Relaxed structures from a DFT study of the Ru adatom on hcp Ru(0001)

They can include metastable forms and reference structures, such as a clean host or a free molecule. Learned potentials proposed many of the starting structures, and made any amorphous part.

The clean face (Ru5), relaxed in r2SCAN with the first 2 atoms held:
5
Lattice="2.7042 0 0 1.3521 2.3419 0 0 0 24" pbc="T T F"
Ru 2.704 1.561 6.5
Ru 1.352 0.781 8.631
Ru 2.704 1.561 10.761
Ru 1.352 0.781 12.908
Ru 2.704 1.561 14.958

A slab (Ru80), relaxed in r2SCAN with the first 32 atoms held:
80
Lattice="10.8169 0 0 5.4085 9.3677 0 0 0 24" pbc="T T F"
Ru 2.704 1.561 6.5
Ru 5.409 1.561 6.5
Ru 8.113 1.561 6.5
Ru 10.817 1.561 6.5
Ru 4.056 3.903 6.5
Ru 6.761 3.903 6.5
Ru 9.465 3.903 6.5
Ru 12.169 3.903 6.5
Ru 5.409 6.245 6.5
Ru 8.113 6.245 6.5
Ru 10.817 6.245 6.5
Ru 13.521 6.245 6.5
Ru 6.761 8.587 6.5
Ru 9.465 8.587 6.5
Ru 12.169 8.587 6.5
Ru 14.873 8.587 6.5
Ru 1.352 0.781 8.631
Ru 4.056 0.781 8.631
Ru 6.761 0.781 8.631
Ru 9.465 0.781 8.631
Ru 2.704 3.123 8.631
Ru 5.409 3.123 8.631
Ru 8.113 3.123 8.631
Ru 10.817 3.123 8.631
Ru 4.056 5.465 8.631
Ru 6.761 5.465 8.631
Ru 9.465 5.465 8.631
Ru 12.169 5.465 8.631
Ru 5.409 7.806 8.631
Ru 8.113 7.806 8.631
Ru 10.817 7.806 8.631
Ru 13.521 7.806 8.631
Ru 2.704 1.561 10.764
Ru 5.409 1.561 10.764
Ru 8.113 1.561 10.764
Ru 10.817 1.561 10.764
Ru 4.056 3.903 10.764
Ru 6.761 3.903 10.764
Ru 9.465 3.903 10.764
Ru 12.169 3.903 10.764
Ru 5.409 6.245 10.764
Ru 8.113 6.245 10.764
Ru 10.817 6.245 10.764
Ru 13.521 6.245 10.764
Ru 6.761 8.587 10.764
Ru 9.465 8.587 10.764
Ru 12.169 8.587 10.764
Ru 14.873 8.587 10.764
Ru 1.352 0.781 12.914
Ru 4.056 0.781 12.914
Ru 6.761 0.781 12.914
Ru 9.465 0.781 12.914
Ru 2.704 3.123 12.914
Ru 5.409 3.123 12.914
Ru 8.113 3.123 12.914
Ru 10.817 3.123 12.914
Ru 4.056 5.465 12.914
Ru 6.761 5.465 12.914
Ru 9.465 5.465 12.914
Ru 12.169 5.465 12.914
Ru 5.409 7.806 12.914
Ru 8.113 7.806 12.914
Ru 10.817 7.806 12.914
Ru 13.521 7.806 12.914
Ru 2.704 1.561 14.967
Ru 5.409 1.561 14.967
Ru 8.113 1.561 14.967
Ru 10.817 1.561 14.967
Ru 4.056 3.903 14.967
Ru 6.761 3.903 14.967
Ru 9.465 3.903 14.967
Ru 12.169 3.903 14.967
Ru 5.409 6.245 14.967
Ru 8.113 6.245 14.967
Ru 10.817 6.245 14.967
Ru 13.521 6.245 14.967
Ru 6.761 8.587 14.967
Ru 9.465 8.587 14.967
Ru 12.169 8.587 14.967
Ru 14.873 8.587 14.967

A slab (Ru81), relaxed in r2SCAN with the first 32 atoms held:
81
Lattice="10.8169 0 0 5.4085 9.3677 0 0 0 24" pbc="T T F"
Ru 2.704 1.561 6.5
Ru 5.409 1.561 6.5
Ru 8.113 1.561 6.5
Ru 10.817 1.561 6.5
Ru 4.056 3.903 6.5
Ru 6.761 3.903 6.5
Ru 9.465 3.903 6.5
Ru 12.169 3.903 6.5
Ru 5.409 6.245 6.5
Ru 8.113 6.245 6.5
Ru 10.817 6.245 6.5
Ru 13.521 6.245 6.5
Ru 6.761 8.587 6.5
Ru 9.465 8.587 6.5
Ru 12.169 8.587 6.5
Ru 14.873 8.587 6.5
Ru 1.352 0.781 8.631
Ru 4.056 0.781 8.631
Ru 6.761 0.781 8.631
Ru 9.465 0.781 8.631
Ru 2.704 3.123 8.631
Ru 5.409 3.123 8.631
Ru 8.113 3.123 8.631
Ru 10.817 3.123 8.631
Ru 4.056 5.465 8.631
Ru 6.761 5.465 8.631
Ru 9.465 5.465 8.631
Ru 12.169 5.465 8.631
Ru 5.409 7.806 8.631
Ru 8.113 7.806 8.631
Ru 10.817 7.806 8.631
Ru 13.521 7.806 8.631
Ru 2.707 1.563 10.776
Ru 5.408 1.56 10.766
Ru 8.113 1.56 10.766
Ru 10.814 1.563 10.776
Ru 4.055 3.903 10.766
Ru 6.761 3.903 10.761
Ru 9.466 3.903 10.766
Ru 12.169 3.902 10.753
Ru 5.408 6.246 10.766
Ru 8.113 6.246 10.766
Ru 10.82 6.247 10.76
Ru 13.518 6.247 10.76
Ru 6.761 8.584 10.776
Ru 9.464 8.588 10.753
Ru 12.169 8.584 10.76
Ru 14.874 8.588 10.753
Ru 1.352 0.781 12.915
Ru 4.059 0.777 12.904
Ru 6.761 0.782 12.913
Ru 9.462 0.777 12.904
Ru 2.702 3.127 12.904
Ru 5.407 3.122 12.909
Ru 8.114 3.122 12.909
Ru 10.819 3.127 12.904
Ru 4.057 5.464 12.913
Ru 6.761 5.467 12.909
Ru 9.464 5.464 12.913
Ru 12.169 5.466 12.923
Ru 5.404 7.806 12.904
Ru 8.118 7.806 12.904
Ru 10.819 7.806 12.923
Ru 13.519 7.806 12.923
Ru 2.831 1.635 15.021
Ru 5.391 1.565 14.971
Ru 8.13 1.565 14.971
Ru 10.69 1.635 15.021
Ru 4.05 3.886 14.971
Ru 6.76 3.903 14.954
Ru 9.471 3.886 14.971
Ru 12.169 3.923 14.973
Ru 10.81 6.242 14.967
Ru 13.528 6.242 14.967
Ru 5.42 6.259 14.971
Ru 8.101 6.259 14.971
Ru 6.761 8.44 15.021
Ru 9.482 8.577 14.973
Ru 12.169 8.595 14.967
Ru 14.856 8.577 14.973
Ru 1.352 0.781 16.663

A slab (Ru81), relaxed in r2SCAN with the first 32 atoms held:
81
Lattice="10.8169 0 0 5.4085 9.3677 0 0 0 24" pbc="T T F"
Ru 2.704 1.561 6.5
Ru 5.409 1.561 6.5
Ru 8.113 1.561 6.5
Ru 10.817 1.561 6.5
Ru 4.056 3.903 6.5
Ru 6.761 3.903 6.5
Ru 9.465 3.903 6.5
Ru 12.169 3.903 6.5
Ru 5.409 6.245 6.5
Ru 8.113 6.245 6.5
Ru 10.817 6.245 6.5
Ru 13.521 6.245 6.5
Ru 6.761 8.587 6.5
Ru 9.465 8.587 6.5
Ru 12.169 8.587 6.5
Ru 14.873 8.587 6.5
Ru 1.352 0.781 8.631
Ru 4.056 0.781 8.631
Ru 6.761 0.781 8.631
Ru 9.465 0.781 8.631
Ru 2.704 3.123 8.631
Ru 5.409 3.123 8.631
Ru 8.113 3.123 8.631
Ru 10.817 3.123 8.631
Ru 4.056 5.465 8.631
Ru 6.761 5.465 8.631
Ru 9.465 5.465 8.631
Ru 12.169 5.465 8.631
Ru 5.409 7.806 8.631
Ru 8.113 7.806 8.631
Ru 10.817 7.806 8.631
Ru 13.521 7.806 8.631
Ru 12.169 8.587 10.744
Ru 2.7 1.564 10.777
Ru 5.413 1.567 10.75
Ru 8.108 1.567 10.75
Ru 10.821 1.564 10.777
Ru 4.054 3.902 10.777
Ru 6.761 3.904 10.768
Ru 9.467 3.902 10.777
Ru 12.169 3.899 10.777
Ru 5.409 6.245 10.768
Ru 8.112 6.245 10.768
Ru 10.81 6.246 10.75
Ru 13.528 6.246 10.75
Ru 6.761 8.59 10.777
Ru 9.462 8.581 10.75
Ru 14.876 8.581 10.75
Ru 1.352 0.792 12.932
Ru 4.074 0.77 12.866
Ru 6.76 0.78 12.899
Ru 9.447 0.77 12.866
Ru 2.694 3.117 12.932
Ru 5.406 3.12 12.921
Ru 8.116 3.12 12.921
Ru 10.827 3.117 12.932
Ru 4.052 5.464 12.921
Ru 6.761 5.465 12.92
Ru 9.469 5.464 12.921
Ru 12.169 5.485 12.866
Ru 5.407 7.81 12.921
Ru 8.114 7.81 12.921
Ru 10.817 7.807 12.899
Ru 13.521 7.807 12.899
Ru 12.169 8.587 14.946
Ru 5.394 1.56 14.956
Ru 8.127 1.56 14.956
Ru 4.075 3.914 14.985
Ru 6.761 3.899 14.966
Ru 9.447 3.914 14.985
Ru 5.405 6.247 14.966
Ru 8.116 6.247 14.966
Ru 10.825 6.233 14.956
Ru 13.513 6.233 14.956
Ru 6.761 8.566 14.985
Ru 9.459 8.601 14.956
Ru 14.88 8.601 14.956
Ru 2.871 1.465 15.069
Ru 10.65 1.465 15.069
Ru 12.169 4.096 15.069
Ru 1.353 2.342 16.619

The clean face (Ru6), relaxed in r2SCAN with the first 3 atoms held:
6
Lattice="2.7042 0 0 1.3521 2.3419 0 0 0 26" pbc="T T F"
Ru 1.352 0.781 6.5
Ru 2.704 1.561 8.631
Ru 1.352 0.781 10.762
Ru 2.704 1.561 12.91
Ru 1.352 0.781 15.048
Ru 2.704 1.561 17.09

A slab (Ru150), relaxed in r2SCAN with the first 75 atoms held:
150
Lattice="13.5211 0 0 6.7606 11.7096 0 0 0 26" pbc="T T F"
Ru 1.352 0.781 6.5
Ru 4.056 0.781 6.5
Ru 6.761 0.781 6.5
Ru 9.465 0.781 6.5
Ru 12.169 0.781 6.5
Ru 2.704 3.123 6.5
Ru 5.409 3.123 6.5
Ru 8.113 3.123 6.5
Ru 10.817 3.123 6.5
Ru 13.521 3.123 6.5
Ru 4.056 5.465 6.5
Ru 6.761 5.465 6.5
Ru 9.465 5.465 6.5
Ru 12.169 5.465 6.5
Ru 14.873 5.465 6.5
Ru 5.409 7.806 6.5
Ru 8.113 7.806 6.5
Ru 10.817 7.806 6.5
Ru 13.521 7.806 6.5
Ru 16.225 7.806 6.5
Ru 6.761 10.148 6.5
Ru 9.465 10.148 6.5
Ru 12.169 10.148 6.5
Ru 14.873 10.148 6.5
Ru 17.578 10.148 6.5
Ru 2.704 1.561 8.631
Ru 5.408 1.561 8.631
Ru 8.113 1.561 8.631
Ru 10.817 1.561 8.631
Ru 13.521 1.561 8.631
Ru 4.056 3.903 8.631
Ru 6.761 3.903 8.631
Ru 9.465 3.903 8.631
Ru 12.169 3.903 8.631
Ru 14.873 3.903 8.631
Ru 5.408 6.245 8.631
Ru 8.113 6.245 8.631
Ru 10.817 6.245 8.631
Ru 13.521 6.245 8.631
Ru 16.225 6.245 8.631
Ru 6.761 8.587 8.631
Ru 9.465 8.587 8.631
Ru 12.169 8.587 8.631
Ru 14.873 8.587 8.631
Ru 17.578 8.587 8.631
Ru 8.113 10.929 8.631
Ru 10.817 10.929 8.631
Ru 13.521 10.929 8.631
Ru 16.225 10.929 8.631
Ru 18.93 10.929 8.631
Ru 1.352 0.781 10.762
Ru 4.056 0.781 10.762
Ru 6.761 0.781 10.762
Ru 9.465 0.781 10.762
Ru 12.169 0.781 10.762
Ru 2.704 3.123 10.762
Ru 5.409 3.123 10.762
Ru 8.113 3.123 10.762
Ru 10.817 3.123 10.762
Ru 13.521 3.123 10.762
Ru 4.056 5.465 10.762
Ru 6.761 5.465 10.762
Ru 9.465 5.465 10.762
Ru 12.169 5.465 10.762
Ru 14.873 5.465 10.762
Ru 5.409 7.806 10.762
Ru 8.113 7.806 10.762
Ru 10.817 7.806 10.762
Ru 13.521 7.806 10.762
Ru 16.225 7.806 10.762
Ru 6.761 10.148 10.762
Ru 9.465 10.148 10.762
Ru 12.169 10.148 10.762
Ru 14.873 10.148 10.762
Ru 17.578 10.148 10.762
Ru 2.704 1.561 12.899
Ru 5.408 1.561 12.899
Ru 8.113 1.561 12.899
Ru 10.817 1.561 12.899
Ru 13.521 1.561 12.899
Ru 4.056 3.903 12.899
Ru 6.761 3.903 12.899
Ru 9.465 3.903 12.899
Ru 12.169 3.903 12.899
Ru 14.873 3.903 12.899
Ru 5.408 6.245 12.899
Ru 8.113 6.245 12.899
Ru 10.817 6.245 12.899
Ru 13.521 6.245 12.899
Ru 16.225 6.245 12.899
Ru 6.761 8.587 12.899
Ru 9.465 8.587 12.899
Ru 12.169 8.587 12.899
Ru 14.873 8.587 12.899
Ru 17.578 8.587 12.899
Ru 8.113 10.929 12.899
Ru 10.817 10.929 12.899
Ru 13.521 10.929 12.899
Ru 16.225 10.929 12.899
Ru 18.93 10.929 12.899
Ru 1.352 0.781 15.04
Ru 4.056 0.781 15.04
Ru 6.761 0.781 15.04
Ru 9.465 0.781 15.04
Ru 12.169 0.781 15.04
Ru 2.704 3.123 15.04
Ru 5.409 3.123 15.04
Ru 8.113 3.123 15.04
Ru 10.817 3.123 15.04
Ru 13.521 3.123 15.04
Ru 4.056 5.465 15.04
Ru 6.761 5.465 15.04
Ru 9.465 5.465 15.04
Ru 12.169 5.465 15.04
Ru 14.873 5.465 15.04
Ru 5.409 7.806 15.04
Ru 8.113 7.806 15.04
Ru 10.817 7.806 15.04
Ru 13.521 7.806 15.04
Ru 16.225 7.806 15.04
Ru 6.761 10.148 15.04
Ru 9.465 10.148 15.04
Ru 12.169 10.148 15.04
Ru 14.873 10.148 15.04
Ru 17.578 10.148 15.04
Ru 2.704 1.561 17.079
Ru 5.408 1.561 17.079
Ru 8.113 1.561 17.079
Ru 10.817 1.561 17.079
Ru 13.521 1.561 17.079
Ru 4.056 3.903 17.079
Ru 6.761 3.903 17.079
Ru 9.465 3.903 17.079
Ru 12.169 3.903 17.079
Ru 14.873 3.903 17.079
Ru 5.408 6.245 17.079
Ru 8.113 6.245 17.079
Ru 10.817 6.245 17.079
Ru 13.521 6.245 17.079
Ru 16.225 6.245 17.079
Ru 6.761 8.587 17.079
Ru 9.465 8.587 17.079
Ru 12.169 8.587 17.079
Ru 14.873 8.587 17.079
Ru 17.578 8.587 17.079
Ru 8.113 10.929 17.079
Ru 10.817 10.929 17.079
Ru 13.521 10.929 17.079
Ru 16.225 10.929 17.079
Ru 18.93 10.929 17.079

A slab (Ru151), relaxed in r2SCAN with the first 75 atoms held:
151
Lattice="13.5211 0 0 6.7606 11.7096 0 0 0 26" pbc="T T F"
Ru 1.352 0.781 6.5
Ru 4.056 0.781 6.5
Ru 6.761 0.781 6.5
Ru 9.465 0.781 6.5
Ru 12.169 0.781 6.5
Ru 2.704 3.123 6.5
Ru 5.409 3.123 6.5
Ru 8.113 3.123 6.5
Ru 10.817 3.123 6.5
Ru 13.521 3.123 6.5
Ru 4.056 5.465 6.5
Ru 6.761 5.465 6.5
Ru 9.465 5.465 6.5
Ru 12.169 5.465 6.5
Ru 14.873 5.465 6.5
Ru 5.409 7.806 6.5
Ru 8.113 7.806 6.5
Ru 10.817 7.806 6.5
Ru 13.521 7.806 6.5
Ru 16.225 7.806 6.5
Ru 6.761 10.148 6.5
Ru 9.465 10.148 6.5
Ru 12.169 10.148 6.5
Ru 14.873 10.148 6.5
Ru 17.578 10.148 6.5
Ru 2.704 1.561 8.631
Ru 5.408 1.561 8.631
Ru 8.113 1.561 8.631
Ru 10.817 1.561 8.631
Ru 13.521 1.561 8.631
Ru 4.056 3.903 8.631
Ru 6.761 3.903 8.631
Ru 9.465 3.903 8.631
Ru 12.169 3.903 8.631
Ru 14.873 3.903 8.631
Ru 5.408 6.245 8.631
Ru 8.113 6.245 8.631
Ru 10.817 6.245 8.631
Ru 13.521 6.245 8.631
Ru 16.225 6.245 8.631
Ru 6.761 8.587 8.631
Ru 9.465 8.587 8.631
Ru 12.169 8.587 8.631
Ru 14.873 8.587 8.631
Ru 17.578 8.587 8.631
Ru 8.113 10.929 8.631
Ru 10.817 10.929 8.631
Ru 13.521 10.929 8.631
Ru 16.225 10.929 8.631
Ru 18.93 10.929 8.631
Ru 1.352 0.781 10.762
Ru 4.056 0.781 10.762
Ru 6.761 0.781 10.762
Ru 9.465 0.781 10.762
Ru 12.169 0.781 10.762
Ru 2.704 3.123 10.762
Ru 5.409 3.123 10.762
Ru 8.113 3.123 10.762
Ru 10.817 3.123 10.762
Ru 13.521 3.123 10.762
Ru 4.056 5.465 10.762
Ru 6.761 5.465 10.762
Ru 9.465 5.465 10.762
Ru 12.169 5.465 10.762
Ru 14.873 5.465 10.762
Ru 5.409 7.806 10.762
Ru 8.113 7.806 10.762
Ru 10.817 7.806 10.762
Ru 13.521 7.806 10.762
Ru 16.225 7.806 10.762
Ru 6.761 10.148 10.762
Ru 9.465 10.148 10.762
Ru 12.169 10.148 10.762
Ru 14.873 10.148 10.762
Ru 17.578 10.148 10.762
Ru 2.706 1.562 12.918
Ru 5.407 1.561 12.903
Ru 8.113 1.561 12.897
Ru 10.819 1.561 12.903
Ru 13.52 1.562 12.918
Ru 4.055 3.902 12.903
Ru 6.762 3.904 12.899
Ru 9.464 3.904 12.899
Ru 12.17 3.902 12.903
Ru 14.873 3.901 12.891
Ru 5.408 6.245 12.897
Ru 8.113 6.244 12.899
Ru 10.817 6.245 12.897
Ru 13.522 6.245 12.897
Ru 16.225 6.245 12.897
Ru 6.761 8.589 12.903
Ru 9.464 8.589 12.903
Ru 12.169 8.588 12.897
Ru 14.873 8.587 12.9
Ru 17.578 8.588 12.897
Ru 8.113 10.927 12.918
Ru 10.815 10.93 12.891
Ru 13.52 10.929 12.897
Ru 16.226 10.929 12.897
Ru 18.931 10.93 12.891
Ru 4.06 0.778 15.037
Ru 6.765 0.78 15.037
Ru 9.46 0.78 15.037
Ru 12.165 0.778 15.037
Ru 2.704 3.127 15.037
Ru 5.41 3.123 15.031
Ru 8.113 3.12 15.042
Ru 10.816 3.123 15.031
Ru 13.521 3.127 15.037
Ru 4.059 5.469 15.037
Ru 6.759 5.466 15.042
Ru 9.467 5.466 15.042
Ru 12.167 5.469 15.037
Ru 14.873 5.467 15.045
Ru 5.406 7.802 15.037
Ru 8.113 7.805 15.031
Ru 10.819 7.802 15.037
Ru 13.521 7.806 15.039
Ru 16.225 7.806 15.039
Ru 6.756 10.146 15.037
Ru 9.469 10.146 15.037
Ru 12.171 10.147 15.045
Ru 14.873 10.148 15.039
Ru 17.576 10.147 15.045
Ru 1.352 0.781 15.053
Ru 2.837 1.638 17.141
Ru 5.411 1.562 17.081
Ru 8.113 1.565 17.084
Ru 10.815 1.562 17.081
Ru 13.388 1.638 17.141
Ru 4.058 3.905 17.081
Ru 6.769 3.908 17.075
Ru 9.457 3.908 17.075
Ru 12.167 3.905 17.081
Ru 14.873 3.925 17.088
Ru 5.411 6.244 17.084
Ru 8.113 6.236 17.075
Ru 10.814 6.244 17.084
Ru 13.517 6.246 17.077
Ru 16.23 6.246 17.077
Ru 6.76 8.585 17.081
Ru 9.465 8.585 17.081
Ru 12.168 8.583 17.077
Ru 14.873 8.587 17.081
Ru 17.578 8.583 17.077
Ru 8.113 10.776 17.141
Ru 10.836 10.918 17.088
Ru 13.524 10.932 17.077
Ru 16.222 10.932 17.077
Ru 18.911 10.918 17.088
Ru 1.353 0.781 18.777

A slab (Ru151), relaxed in r2SCAN with the first 75 atoms held:
151
Lattice="13.5211 0 0 6.7606 11.7096 0 0 0 26" pbc="T T F"
Ru 1.352 0.781 6.5
Ru 4.056 0.781 6.5
Ru 6.761 0.781 6.5
Ru 9.465 0.781 6.5
Ru 12.169 0.781 6.5
Ru 2.704 3.123 6.5
Ru 5.409 3.123 6.5
Ru 8.113 3.123 6.5
Ru 10.817 3.123 6.5
Ru 13.521 3.123 6.5
Ru 4.056 5.465 6.5
Ru 6.761 5.465 6.5
Ru 9.465 5.465 6.5
Ru 12.169 5.465 6.5
Ru 14.873 5.465 6.5
Ru 5.409 7.806 6.5
Ru 8.113 7.806 6.5
Ru 10.817 7.806 6.5
Ru 13.521 7.806 6.5
Ru 16.225 7.806 6.5
Ru 6.761 10.148 6.5
Ru 9.465 10.148 6.5
Ru 12.169 10.148 6.5
Ru 14.873 10.148 6.5
Ru 17.578 10.148 6.5
Ru 2.704 1.561 8.631
Ru 5.408 1.561 8.631
Ru 8.113 1.561 8.631
Ru 10.817 1.561 8.631
Ru 13.521 1.561 8.631
Ru 4.056 3.903 8.631
Ru 6.761 3.903 8.631
Ru 9.465 3.903 8.631
Ru 12.169 3.903 8.631
Ru 14.873 3.903 8.631
Ru 5.408 6.245 8.631
Ru 8.113 6.245 8.631
Ru 10.817 6.245 8.631
Ru 13.521 6.245 8.631
Ru 16.225 6.245 8.631
Ru 6.761 8.587 8.631
Ru 9.465 8.587 8.631
Ru 12.169 8.587 8.631
Ru 14.873 8.587 8.631
Ru 17.578 8.587 8.631
Ru 8.113 10.929 8.631
Ru 10.817 10.929 8.631
Ru 13.521 10.929 8.631
Ru 16.225 10.929 8.631
Ru 18.93 10.929 8.631
Ru 1.352 0.781 10.762
Ru 4.056 0.781 10.762
Ru 6.761 0.781 10.762
Ru 9.465 0.781 10.762
Ru 12.169 0.781 10.762
Ru 2.704 3.123 10.762
Ru 5.409 3.123 10.762
Ru 8.113 3.123 10.762
Ru 10.817 3.123 10.762
Ru 13.521 3.123 10.762
Ru 4.056 5.465 10.762
Ru 6.761 5.465 10.762
Ru 9.465 5.465 10.762
Ru 12.169 5.465 10.762
Ru 14.873 5.465 10.762
Ru 5.409 7.806 10.762
Ru 8.113 7.806 10.762
Ru 10.817 7.806 10.762
Ru 13.521 7.806 10.762
Ru 16.225 7.806 10.762
Ru 6.761 10.148 10.762
Ru 9.465 10.148 10.762
Ru 12.169 10.148 10.762
Ru 14.873 10.148 10.762
Ru 17.578 10.148 10.762
Ru 2.697 1.565 12.921
Ru 5.413 1.567 12.888
Ru 8.113 1.563 12.896
Ru 10.812 1.567 12.889
Ru 13.528 1.565 12.922
Ru 4.049 3.899 12.916
Ru 6.758 3.904 12.902
Ru 9.467 3.904 12.902
Ru 12.176 3.899 12.916
Ru 14.873 3.895 12.922
Ru 5.408 6.243 12.902
Ru 8.113 6.245 12.897
Ru 10.817 6.243 12.902
Ru 13.514 6.246 12.889
Ru 16.233 6.246 12.888
Ru 6.762 8.589 12.902
Ru 9.463 8.589 12.902
Ru 12.167 8.586 12.896
Ru 14.873 8.588 12.89
Ru 17.579 8.586 12.896
Ru 8.113 10.937 12.916
Ru 10.814 10.922 12.888
Ru 13.522 10.929 12.889
Ru 16.225 10.929 12.889
Ru 18.933 10.922 12.888
Ru 4.08 0.767 14.995
Ru 6.762 0.78 15.027
Ru 9.464 0.78 15.027
Ru 12.146 0.767 14.996
Ru 5.409 3.121 15.044
Ru 8.113 3.12 15.041
Ru 10.816 3.121 15.044
Ru 4.055 5.466 15.044
Ru 6.761 5.465 15.043
Ru 9.464 5.465 15.043
Ru 12.17 5.466 15.043
Ru 14.873 5.492 14.996
Ru 5.407 7.807 15.042
Ru 8.113 7.806 15.043
Ru 10.818 7.808 15.042
Ru 13.521 7.807 15.027
Ru 16.226 7.807 15.027
Ru 6.759 10.149 15.044
Ru 9.467 10.149 15.044
Ru 12.17 10.148 15.027
Ru 14.873 10.148 15.03
Ru 17.577 10.148 15.027
Ru 1.352 0.798 15.078
Ru 2.69 3.115 15.078
Ru 13.535 3.115 15.078
Ru 5.424 1.572 17.07
Ru 8.113 1.557 17.078
Ru 10.802 1.572 17.07
Ru 4.073 3.913 17.096
Ru 6.761 3.901 17.082
Ru 9.464 3.901 17.081
Ru 12.152 3.913 17.096
Ru 5.407 6.247 17.082
Ru 8.113 6.246 17.08
Ru 10.818 6.247 17.082
Ru 13.504 6.253 17.07
Ru 16.242 6.253 17.07
Ru 6.758 8.588 17.082
Ru 9.467 8.588 17.082
Ru 12.172 8.589 17.078
Ru 14.873 8.599 17.065
Ru 17.574 8.589 17.078
Ru 8.113 10.911 17.096
Ru 10.816 10.91 17.07
Ru 13.532 10.923 17.065
Ru 16.215 10.923 17.065
Ru 18.931 10.911 17.07
Ru 2.887 1.456 17.189
Ru 13.339 1.456 17.189
Ru 14.873 4.113 17.189
Ru 1.354 2.343 18.716
